Relaxed structures from a DFT study of C6H6 adsorbed on amorphous HfO2 with 6.7 OH per nm²

They can include metastable forms and reference structures, such as a clean host or a free molecule. Learned potentials proposed many of the starting structures, and made any amorphous part.

A slab (C6H20Hf28O63), relaxed in r2SCAN+rVV10 with the first 49 atoms held:
117
Lattice="11.0452 0 0 -0.3012 10.8186 0 0 0 32.5" pbc="T T F"
H 3.936 6.808 6
O 4.146 7.474 6.655
H 0.503 1.544 7.021
H 2.618 3.776 7.006
O 1.034 0.885 7.479
O 1.971 3.436 7.627
H 6.892 8.544 7.691
O 1.544 9.102 7.87
O 9.528 8.735 8.066
Hf 3.057 7.979 8.209
H 4.377 10.627 8.22
O 2.018 6.307 8.3
O 4.565 9.685 8.312
O 6.901 8.256 8.61
Hf -0.088 9.996 8.558
O 10.165 4.413 8.75
Hf 2.333 1.742 8.914
O 4.261 1.958 8.916
Hf 1.026 4.792 8.981
H 6.879 6.044 8.958
O 9.872 0.572 9.287
O 6.962 5.309 9.578
O 7.57 2.533 9.751
Hf 8.725 8.243 9.782
O 1.72 0.124 9.932
Hf 5.617 9.168 10.042
O 1.548 3.061 10.13
Hf 8.717 4.309 10.109
O 3.958 7.954 10.117
Hf 5.618 2.347 10.356
O 9.403 6.454 10.39
O 10.53 9.066 10.431
O 5.564 0.263 10.567
Hf 8.797 1.012 10.78
O 7.66 9.826 10.836
O 0.983 5.385 10.872
O 5.046 4.194 10.951
O 6.887 7.56 10.973
O 9.74 2.813 11.216
Hf 6.206 5.764 11.69
O 1.466 8.172 11.661
Hf 0.732 10.249 11.7
Hf -0.152 6.857 11.828
Hf 0.517 3.438 11.92
O 7.726 4.499 11.956
O 4.279 2.08 12.061
O 6.846 1.814 12.203
Hf 3.387 7.977 12.179
O 5.192 9.052 12.168
O 9.961 0.164 12.259
O 0.985 1.48 12.342
O 4.174 6.114 12.331
O 2.793 10.178 12.548
Hf 5.159 0.301 12.634
O 10.296 5.04 12.593
Hf 7.384 8.696 12.748
Hf 4.031 3.996 12.776
O 9.407 8.092 12.796
O 2.086 3.896 13.155
O 6.736 6.889 13.469
O 6.693 10.459 13.495
Hf 7.487 3.131 13.606
O 5.784 4.255 13.602
O 0.448 9.906 13.73
O 0.391 6.871 13.92
Hf 10.786 1.062 13.986
O -0.071 3.156 14.216
O 3.014 8.115 14.244
O 8.86 1.725 14.256
O 4.431 0.146 14.524
Hf 10.228 5.151 14.578
O 8.285 4.706 14.791
Hf 10.157 8.597 14.755
O 7.944 8.763 14.844
Hf 2.248 10.088 14.757
H 5.803 4.879 14.904
O 3.208 5.218 15.018
O 1.559 1.23 15.077
O 6.565 1.87 15.088
Hf 1.865 3.329 15.144
Hf 7.909 0.139 15.151
O 3.895 2.857 15.212
Hf 7.432 6.696 15.382
Hf 1.927 6.807 15.375
O 9.628 10.522 15.4
O 9.474 6.837 15.631
O 0.755 5.04 15.82
O 5.885 5.321 15.826
O 0.991 8.626 15.864
Hf 4.916 1.351 16.064
O 3.107 10.708 16.704
O 6.21 10.698 16.693
Hf 4.2 4.704 16.792
H 10.651 2.497 17.006
O 6.683 7.612 16.993
H 6.098 9.772 16.976
O 2.406 3.546 17.225
O 2.946 6.466 17.176
H 2.499 10.78 17.445
O 5.112 2.859 17.557
H 6.094 7.102 17.572
C 9.823 2.706 17.676
H 1.734 4.064 17.684
H 10.141 4.835 17.685
H 9.315 0.63 17.878
H 3.153 6.933 17.989
H 5.935 2.943 18.055
C 9.537 4.013 18.058
C 9.061 1.648 18.16
O 4.93 5.586 18.466
C 8.486 4.262 18.934
C 8.012 1.896 19.04
H 5.603 5.151 18.993
H 8.269 5.28 19.237
H 7.422 1.071 19.421
C 7.731 3.202 19.433
H 6.938 3.388 20.151

A slab (C6H20Hf28O63), relaxed in r2SCAN+rVV10 with the first 49 atoms held:
117
Lattice="11.0452 0 0 -0.3012 10.8186 0 0 0 32.5" pbc="T T F"
H 3.936 6.808 6
O 4.146 7.474 6.655
H 0.503 1.544 7.021
H 2.618 3.776 7.006
O 1.034 0.885 7.479
O 1.971 3.436 7.627
H 6.892 8.544 7.691
O 1.544 9.102 7.87
O 9.528 8.735 8.066
Hf 3.057 7.979 8.209
H 4.377 10.627 8.22
O 2.018 6.307 8.3
O 4.565 9.685 8.312
O 6.901 8.256 8.61
Hf -0.088 9.996 8.558
O 10.165 4.413 8.75
Hf 2.333 1.742 8.914
O 4.261 1.958 8.916
Hf 1.026 4.792 8.981
H 6.879 6.044 8.958
O 9.872 0.572 9.287
O 6.962 5.309 9.578
O 7.57 2.533 9.751
Hf 8.725 8.243 9.782
O 1.72 0.124 9.932
Hf 5.617 9.168 10.042
O 1.548 3.061 10.13
Hf 8.717 4.309 10.109
O 3.958 7.954 10.117
Hf 5.618 2.347 10.356
O 9.403 6.454 10.39
O 10.53 9.066 10.431
O 5.564 0.263 10.567
Hf 8.797 1.012 10.78
O 7.66 9.826 10.836
O 0.983 5.385 10.872
O 5.046 4.194 10.951
O 6.887 7.56 10.973
O 9.74 2.813 11.216
Hf 6.206 5.764 11.69
O 1.466 8.172 11.661
Hf 0.732 10.249 11.7
Hf -0.152 6.857 11.828
Hf 0.517 3.438 11.92
O 7.726 4.499 11.956
O 4.279 2.08 12.061
O 6.846 1.814 12.203
Hf 3.387 7.977 12.179
O 5.192 9.052 12.168
O 9.961 0.163 12.259
O 0.984 1.48 12.341
O 4.174 6.114 12.332
O 2.793 10.178 12.548
Hf 5.158 0.3 12.634
O 10.296 5.039 12.592
Hf 7.383 8.696 12.749
Hf 4.029 3.998 12.775
O 9.407 8.091 12.795
O 2.086 3.891 13.156
O 6.735 6.889 13.47
O 6.693 10.459 13.495
Hf 7.486 3.13 13.606
O 5.782 4.252 13.603
O 0.448 9.906 13.73
O 0.392 6.869 13.919
Hf 10.786 1.062 13.986
O -0.071 3.156 14.219
O 3.015 8.114 14.244
O 8.86 1.725 14.254
O 4.43 0.148 14.525
Hf 10.229 5.151 14.576
O 8.285 4.707 14.79
Hf 10.158 8.596 14.755
O 7.944 8.763 14.844
Hf 2.248 10.087 14.758
H 5.804 4.874 14.908
O 3.207 5.214 15.017
O 1.559 1.229 15.077
O 6.566 1.869 15.09
Hf 1.866 3.329 15.148
Hf 7.91 0.138 15.15
O 3.896 2.855 15.228
Hf 7.431 6.694 15.381
Hf 1.929 6.805 15.376
O 9.629 10.523 15.4
O 9.473 6.836 15.629
O 0.753 5.04 15.822
O 5.887 5.317 15.829
O 0.991 8.624 15.863
Hf 4.92 1.347 16.07
O 3.108 10.703 16.705
O 6.214 10.694 16.694
Hf 4.2 4.697 16.793
H 10.526 2.504 16.952
O 6.68 7.613 16.991
H 6.103 9.767 16.976
O 2.398 3.55 17.229
O 2.953 6.466 17.172
H 2.501 10.773 17.448
C 9.721 2.711 17.65
O 5.105 2.85 17.564
H 9.982 4.847 17.589
H 6.095 7.101 17.572
H 1.729 4.078 17.68
H 9.272 0.63 17.933
C 9.415 4.021 18.005
H 3.156 6.928 17.989
H 5.905 2.928 18.099
C 9.007 1.65 18.196
O 4.926 5.575 18.471
C 8.395 4.271 18.916
H 5.594 5.136 19.003
C 7.989 1.898 19.111
H 8.165 5.292 19.198
H 7.437 1.071 19.543
C 7.689 3.208 19.478
H 6.92 3.396 20.22

A slab (C6H20Hf28O63), relaxed in r2SCAN+rVV10 with the first 49 atoms held:
117
Lattice="11.0452 0 0 -0.3012 10.8186 0 0 0 32.5" pbc="T T F"
H 3.936 6.808 6
O 4.146 7.474 6.655
H 0.503 1.544 7.021
H 2.618 3.776 7.006
O 1.034 0.885 7.479
O 1.971 3.436 7.627
H 6.892 8.544 7.691
O 1.544 9.102 7.87
O 9.528 8.735 8.066
Hf 3.057 7.979 8.209
H 4.377 10.627 8.22
O 2.018 6.307 8.3
O 4.565 9.685 8.312
O 6.901 8.256 8.61
Hf -0.088 9.996 8.558
O 10.165 4.413 8.75
Hf 2.333 1.742 8.914
O 4.261 1.958 8.916
Hf 1.026 4.792 8.981
H 6.879 6.044 8.958
O 9.872 0.572 9.287
O 6.962 5.309 9.578
O 7.57 2.533 9.751
Hf 8.725 8.243 9.782
O 1.72 0.124 9.932
Hf 5.617 9.168 10.042
O 1.548 3.061 10.13
Hf 8.717 4.309 10.109
O 3.958 7.954 10.117
Hf 5.618 2.347 10.356
O 9.403 6.454 10.39
O 10.53 9.066 10.431
O 5.564 0.263 10.567
Hf 8.797 1.012 10.78
O 7.66 9.826 10.836
O 0.983 5.385 10.872
O 5.046 4.194 10.951
O 6.887 7.56 10.973
O 9.74 2.813 11.216
Hf 6.206 5.764 11.69
O 1.466 8.172 11.661
Hf 0.732 10.249 11.7
Hf -0.152 6.857 11.828
Hf 0.517 3.438 11.92
O 7.726 4.499 11.956
O 4.279 2.08 12.061
O 6.846 1.814 12.203
Hf 3.387 7.977 12.179
O 5.192 9.052 12.168
O 9.955 0.165 12.265
O 0.979 1.477 12.34
O 4.173 6.112 12.328
O 2.797 10.179 12.549
Hf 5.15 0.3 12.633
O 10.303 5.037 12.601
Hf 7.383 8.696 12.744
Hf 4.024 4.007 12.767
O 9.407 8.091 12.79
O 2.089 3.865 13.166
O 6.728 6.887 13.466
O 6.688 10.459 13.487
Hf 7.485 3.128 13.599
O 5.773 4.236 13.609
O 0.452 9.905 13.729
O 0.394 6.871 13.919
Hf 10.792 1.065 13.994
O -0.07 3.153 14.233
O 3.021 8.111 14.239
O 8.86 1.725 14.265
O 4.434 0.154 14.532
Hf 10.231 5.148 14.59
O 8.277 4.714 14.769
Hf 10.162 8.593 14.752
O 7.943 8.763 14.834
Hf 2.25 10.083 14.761
H 5.809 4.858 14.923
O 3.215 5.199 15.013
Hf 7.914 0.125 15.137
O 1.571 1.223 15.079
O 6.568 1.867 15.097
Hf 1.863 3.328 15.172
O 3.901 2.855 15.309
Hf 7.43 6.692 15.372
Hf 1.938 6.798 15.374
O 9.631 10.518 15.399
O 9.467 6.839 15.618
O 0.763 5.051 15.819
O 5.898 5.299 15.843
O 0.999 8.621 15.86
Hf 4.931 1.329 16.089
O 3.125 10.674 16.711
O 6.259 10.711 16.718
Hf 4.201 4.677 16.804
H 7.909 2.971 16.85
O 6.667 7.622 16.974
H 6.166 9.788 17.021
O 2.989 6.474 17.156
O 2.387 3.582 17.25
H 9.83 1.459 17.384
H 2.533 10.707 17.467
O 5.107 2.82 17.602
C 8.677 3.278 17.551
H 6.078 7.124 17.56
H 1.691 4.101 17.674
C 9.751 2.442 17.842
H 7.759 5.189 17.917
H 3.184 6.926 17.98
C 8.6 4.538 18.14
H 5.755 2.869 18.307
O 4.92 5.541 18.493
C 10.738 2.863 18.727
H 0.529 2.212 18.953
C 9.596 4.968 19.009
H 5.545 5.145 19.103
C 10.664 4.127 19.306
H 9.54 5.956 19.448
H 0.392 4.454 19.992

A slab (C6H20Hf28O63), relaxed in r2SCAN+rVV10 with the first 49 atoms held:
117
Lattice="11.0452 0 0 -0.3012 10.8186 0 0 0 32.5" pbc="T T F"
H 3.936 6.808 6
O 4.146 7.474 6.655
H 0.503 1.544 7.021
H 2.618 3.776 7.006
O 1.034 0.885 7.479
O 1.971 3.436 7.627
H 6.892 8.544 7.691
O 1.544 9.102 7.87
O 9.528 8.735 8.066
Hf 3.057 7.979 8.209
H 4.377 10.627 8.22
O 2.018 6.307 8.3
O 4.565 9.685 8.312
O 6.901 8.256 8.61
Hf -0.088 9.996 8.558
O 10.165 4.413 8.75
Hf 2.333 1.742 8.914
O 4.261 1.958 8.916
Hf 1.026 4.792 8.981
H 6.879 6.044 8.958
O 9.872 0.572 9.287
O 6.962 5.309 9.578
O 7.57 2.533 9.751
Hf 8.725 8.243 9.782
O 1.72 0.124 9.932
Hf 5.617 9.168 10.042
O 1.548 3.061 10.13
Hf 8.717 4.309 10.109
O 3.958 7.954 10.117
Hf 5.618 2.347 10.356
O 9.403 6.454 10.39
O 10.53 9.066 10.431
O 5.564 0.263 10.567
Hf 8.797 1.012 10.78
O 7.66 9.826 10.836
O 0.983 5.385 10.872
O 5.046 4.194 10.951
O 6.887 7.56 10.973
O 9.74 2.813 11.216
Hf 6.206 5.764 11.69
O 1.466 8.172 11.661
Hf 0.732 10.249 11.7
Hf -0.152 6.857 11.828
Hf 0.517 3.438 11.92
O 7.726 4.499 11.956
O 4.279 2.08 12.061
O 6.846 1.814 12.203
Hf 3.387 7.977 12.179
O 5.192 9.052 12.168
O 9.961 0.164 12.259
O 0.985 1.48 12.342
O 4.174 6.114 12.331
O 2.793 10.178 12.549
Hf 5.159 0.3 12.634
O 10.296 5.039 12.593
Hf 7.383 8.696 12.748
Hf 4.03 3.997 12.774
O 9.407 8.091 12.795
O 2.087 3.893 13.155
O 6.735 6.889 13.47
O 6.693 10.459 13.495
Hf 7.486 3.13 13.606
O 5.782 4.252 13.603
O 0.448 9.906 13.73
O 0.391 6.87 13.92
Hf 10.786 1.063 13.986
O -0.071 3.156 14.219
O 3.015 8.114 14.244
O 8.86 1.725 14.256
O 4.431 0.147 14.525
Hf 10.228 5.151 14.577
O 8.285 4.707 14.79
Hf 10.157 8.596 14.754
O 7.944 8.763 14.843
Hf 2.248 10.088 14.757
H 5.803 4.875 14.906
O 3.206 5.215 15.019
O 1.559 1.23 15.078
O 6.565 1.87 15.09
Hf 1.866 3.331 15.146
Hf 7.909 0.138 15.15
O 3.895 2.856 15.224
Hf 7.431 6.694 15.382
Hf 1.927 6.807 15.376
O 9.629 10.523 15.401
O 9.473 6.836 15.63
O 0.753 5.04 15.821
O 5.886 5.318 15.828
O 0.991 8.625 15.863
Hf 4.917 1.349 16.069
O 3.107 10.706 16.705
O 6.214 10.696 16.695
Hf 4.2 4.7 16.794
H 10.603 2.507 16.977
O 6.679 7.614 16.99
H 6.103 9.769 16.977
O 2.402 3.548 17.229
O 2.949 6.467 17.174
H 2.496 10.781 17.444
O 5.11 2.855 17.562
H 10.054 4.844 17.63
H 6.092 7.103 17.571
C 9.781 2.708 17.656
H 1.733 4.071 17.686
H 9.317 0.627 17.894
C 9.473 4.015 18.022
H 3.154 6.932 17.988
H 5.926 2.937 18.071
C 9.049 1.642 18.166
O 4.927 5.582 18.469
C 8.431 4.256 18.911
H 5.592 5.146 19.004
C 8.008 1.882 19.058
H 8.198 5.275 19.203
C 7.706 3.189 19.438
H 7.439 1.052 19.46
H 6.92 3.369 20.165

A slab (C6H20Hf28O63), relaxed in r2SCAN+rVV10 with the first 49 atoms held:
117
Lattice="11.0452 0 0 -0.3012 10.8186 0 0 0 32.5" pbc="T T F"
H 3.936 6.808 6
O 4.146 7.474 6.655
H 0.503 1.544 7.021
H 2.618 3.776 7.006
O 1.034 0.885 7.479
O 1.971 3.436 7.627
H 6.892 8.544 7.691
O 1.544 9.102 7.87
O 9.528 8.735 8.066
Hf 3.057 7.979 8.209
H 4.377 10.627 8.22
O 2.018 6.307 8.3
O 4.565 9.685 8.312
O 6.901 8.256 8.61
Hf -0.088 9.996 8.558
O 10.165 4.413 8.75
Hf 2.333 1.742 8.914
O 4.261 1.958 8.916
Hf 1.026 4.792 8.981
H 6.879 6.044 8.958
O 9.872 0.572 9.287
O 6.962 5.309 9.578
O 7.57 2.533 9.751
Hf 8.725 8.243 9.782
O 1.72 0.124 9.932
Hf 5.617 9.168 10.042
O 1.548 3.061 10.13
Hf 8.717 4.309 10.109
O 3.958 7.954 10.117
Hf 5.618 2.347 10.356
O 9.403 6.454 10.39
O 10.53 9.066 10.431
O 5.564 0.263 10.567
Hf 8.797 1.012 10.78
O 7.66 9.826 10.836
O 0.983 5.385 10.872
O 5.046 4.194 10.951
O 6.887 7.56 10.973
O 9.74 2.813 11.216
Hf 6.206 5.764 11.69
O 1.466 8.172 11.661
Hf 0.732 10.249 11.7
Hf -0.152 6.857 11.828
Hf 0.517 3.438 11.92
O 7.726 4.499 11.956
O 4.279 2.08 12.061
O 6.846 1.814 12.203
Hf 3.387 7.977 12.179
O 5.192 9.052 12.168
O 9.959 0.163 12.261
O 0.982 1.479 12.342
O 4.172 6.113 12.329
O 2.794 10.178 12.548
Hf 5.156 0.301 12.635
O 10.298 5.037 12.592
Hf 7.384 8.695 12.747
Hf 4.025 4.002 12.768
O 9.407 8.089 12.795
O 2.085 3.877 13.161
O 6.733 6.887 13.468
O 6.692 10.457 13.491
Hf 7.483 3.127 13.609
O 5.774 4.243 13.604
O 0.449 9.905 13.73
O 0.392 6.87 13.918
Hf 10.788 1.062 13.988
O -0.074 3.155 14.235
O 3.018 8.112 14.243
O 8.86 1.724 14.257
O 4.43 0.153 14.528
Hf 10.228 5.154 14.575
O 8.284 4.707 14.79
Hf 10.159 8.594 14.756
O 7.944 8.761 14.841
Hf 2.25 10.087 14.759
H 5.797 4.875 14.906
O 3.204 5.204 15.014
Hf 7.91 0.133 15.145
O 1.563 1.226 15.077
O 6.565 1.863 15.091
Hf 1.864 3.327 15.16
O 3.895 2.852 15.272
Hf 7.428 6.692 15.38
Hf 1.932 6.802 15.377
O 9.629 10.521 15.402
O 9.47 6.835 15.629
O 0.751 5.047 15.823
O 5.882 5.319 15.826
O 0.993 8.621 15.862
Hf 4.927 1.337 16.084
O 3.114 10.691 16.708
O 6.226 10.684 16.695
Hf 4.201 4.683 16.796
O 6.678 7.614 16.989
H 6.122 9.755 16.975
O 2.38 3.567 17.242
H 10.119 3.974 17.222
O 2.958 6.46 17.171
H 9.846 1.511 17.365
H 2.511 10.75 17.454
O 5.104 2.837 17.58
H 6.088 7.102 17.565
H 1.718 4.114 17.679
C 9.388 3.546 17.899
C 9.237 2.165 17.984
H 3.172 6.927 17.982
H 5.831 2.895 18.211
O 4.937 5.566 18.464
H 8.761 5.463 18.642
C 8.636 4.388 18.711
C 8.329 1.621 18.886
H 8.207 0.547 18.952
H 5.648 5.145 18.953
C 7.741 3.841 19.627
C 7.585 2.459 19.713
H 7.189 4.488 20.3
H 6.897 2.034 20.435

A slab (C6H20Hf28O63), relaxed in r2SCAN+rVV10 with the first 49 atoms held:
117
Lattice="11.0452 0 0 -0.3012 10.8186 0 0 0 32.5" pbc="T T F"
H 3.936 6.808 6
O 4.146 7.474 6.655
H 0.503 1.544 7.021
H 2.618 3.776 7.006
O 1.034 0.885 7.479
O 1.971 3.436 7.627
H 6.892 8.544 7.691
O 1.544 9.102 7.87
O 9.528 8.735 8.066
Hf 3.057 7.979 8.209
H 4.377 10.627 8.22
O 2.018 6.307 8.3
O 4.565 9.685 8.312
O 6.901 8.256 8.61
Hf -0.088 9.996 8.558
O 10.165 4.413 8.75
Hf 2.333 1.742 8.914
O 4.261 1.958 8.916
Hf 1.026 4.792 8.981
H 6.879 6.044 8.958
O 9.872 0.572 9.287
O 6.962 5.309 9.578
O 7.57 2.533 9.751
Hf 8.725 8.243 9.782
O 1.72 0.124 9.932
Hf 5.617 9.168 10.042
O 1.548 3.061 10.13
Hf 8.717 4.309 10.109
O 3.958 7.954 10.117
Hf 5.618 2.347 10.356
O 9.403 6.454 10.39
O 10.53 9.066 10.431
O 5.564 0.263 10.567
Hf 8.797 1.012 10.78
O 7.66 9.826 10.836
O 0.983 5.385 10.872
O 5.046 4.194 10.951
O 6.887 7.56 10.973
O 9.74 2.813 11.216
Hf 6.206 5.764 11.69
O 1.466 8.172 11.661
Hf 0.732 10.249 11.7
Hf -0.152 6.857 11.828
Hf 0.517 3.438 11.92
O 7.726 4.499 11.956
O 4.279 2.08 12.061
O 6.846 1.814 12.203
Hf 3.387 7.977 12.179
O 5.192 9.052 12.168
O 9.961 0.163 12.259
O 0.985 1.479 12.341
O 4.174 6.114 12.33
O 2.793 10.178 12.548
Hf 5.158 0.3 12.634
O 10.296 5.039 12.592
Hf 7.383 8.696 12.749
Hf 4.03 3.998 12.775
O 9.407 8.092 12.795
O 2.086 3.892 13.155
O 6.735 6.889 13.47
O 6.693 10.459 13.495
Hf 7.486 3.13 13.606
O 5.782 4.252 13.603
O 0.448 9.906 13.73
O 0.391 6.869 13.919
Hf 10.786 1.062 13.986
O -0.071 3.156 14.218
O 3.015 8.114 14.244
O 8.86 1.725 14.255
O 4.431 0.147 14.525
Hf 10.229 5.151 14.576
O 8.285 4.707 14.79
Hf 10.157 8.597 14.755
O 7.944 8.763 14.844
Hf 2.248 10.087 14.758
H 5.805 4.873 14.907
O 3.208 5.215 15.017
O 1.559 1.229 15.077
O 6.566 1.87 15.09
Hf 1.866 3.329 15.147
Hf 7.909 0.138 15.15
O 3.895 2.855 15.224
Hf 7.431 6.693 15.382
Hf 1.928 6.805 15.375
O 9.629 10.523 15.401
O 9.474 6.836 15.63
O 0.753 5.04 15.821
O 5.888 5.315 15.829
O 0.992 8.624 15.862
Hf 4.918 1.348 16.069
O 3.108 10.704 16.705
O 6.214 10.694 16.694
Hf 4.201 4.699 16.793
H 10.538 2.528 16.963
O 6.679 7.612 16.99
H 6.103 9.767 16.975
O 2.402 3.548 17.228
O 2.95 6.466 17.173
H 2.5 10.776 17.446
O 5.107 2.853 17.562
H 10.022 4.869 17.628
H 6.091 7.101 17.569
C 9.73 2.736 17.656
H 1.733 4.071 17.686
H 9.247 0.659 17.903
C 9.44 4.046 18.028
H 3.156 6.932 17.987
H 5.914 2.933 18.087
C 8.995 1.678 18.178
O 4.93 5.581 18.467
C 8.414 4.297 18.932
H 5.605 5.148 18.993
C 7.97 1.927 19.086
H 8.195 5.317 19.227
H 7.401 1.102 19.497
C 7.686 3.236 19.469
H 6.911 3.424 20.206
